Relaxed surfaces of Ge2TeSe (C2/m)

Miller indices refer to the conventional cell with roughly a = 16.2 Å, b = 3.9 Å, c = 6.7 Å, beta = 96.6°. A slab's termination, or an adsorbate's site, needn't be the most stable one. Unless it was free, the lattice is the bulk crystal's, which may come from another functional.

A (100) slab (8 Ge, 4 Se and 4 Te atoms), relaxed in r2SCAN+rVV10:
16
Lattice="3.8871 0 0 0 6.6891 0 0 0 27.2429" pbc="T T F"
Te 0 0.307 7.125
Se 1.944 3.651 7.355
Ge 1.944 1.467 8.641
Ge 0 4.719 8.656
Ge 0 2.48 10.541
Ge 1.944 5.918 10.533
Se 0 0.301 11.837
Te 1.944 3.634 12.06
Te 1.944 6.089 15.183
Se 0 2.733 15.406
Ge 0 0.554 16.702
Ge 1.944 3.805 16.71
Ge 1.944 1.567 18.602
Ge 0 5.004 18.587
Se 1.944 6.072 19.888
Te 0 2.727 20.118
